Relaxed point defects in HgSnS (P21/m)

Each is one defect in a periodic cell, named by the atoms that it adds and removes. Nearby atoms may have rearranged, and its site needn't be the most stable one. Unless it was free, the lattice is the bulk crystal's, which may come from another functional.

One Hg vacancy (Hg15S16Sn16), relaxed in r2SCAN+rVV10:
47
Lattice="12.6052 0 0.2259 9.1173 7.8355 -6.4811 -9.1173 7.8355 6.4811" pbc="T T T"
S 11.652 6.838 -4.934
S 17.789 6.789 -4.865
Hg 8.489 4.83 -3.936
Hg 14.702 8.815 -3.88
Hg 7.167 7.242 -2.614
Hg 7.167 10.388 -2.614
Hg 13.143 2.884 -2.161
Hg 13.246 6.722 -2.248
Hg 13.246 10.908 -2.248
S 3.759 8.815 -1.471
S 3.722 4.865 -1.379
S 3.722 12.765 -1.379
S 10.109 8.815 -1.282
S 10.162 4.802 -1.214
S 10.162 12.828 -1.214
Sn 4.784 6.855 -0.051
Sn 4.784 10.775 -0.051
Sn 1.567 8.815 0.004
Sn 4.737 2.948 0.091
Sn 1.523 4.903 0.112
Sn 7.846 4.934 0.066
Sn 7.886 8.815 0.148
Sn 1.523 12.727 0.112
Sn 7.846 12.696 0.066
Sn 4.737 14.682 0.091
Sn 1.504 0.979 0.158
Sn 7.736 0.979 0.197
Sn 11.104 6.863 0.16
Sn 11.104 10.767 0.16
Sn 10.982 2.891 0.346
Sn 10.982 14.739 0.346
S 2.598 6.885 1.447
S 2.598 10.745 1.447
S 2.535 2.956 1.547
S 8.671 3.005 1.616
S 8.865 6.84 1.571
S 8.865 10.79 1.571
Hg -0.629 4.964 2.545
Hg 5.727 5.06 2.545
Hg -0.51 8.815 2.459
Hg 5.727 12.57 2.545
Hg 5.709 8.815 2.552
Hg -2.273 6.957 4.132
Hg -2.273 10.673 4.132
Hg 4.026 6.911 4.32
S -5.408 8.815 5.178
S 0.887 8.815 5.309
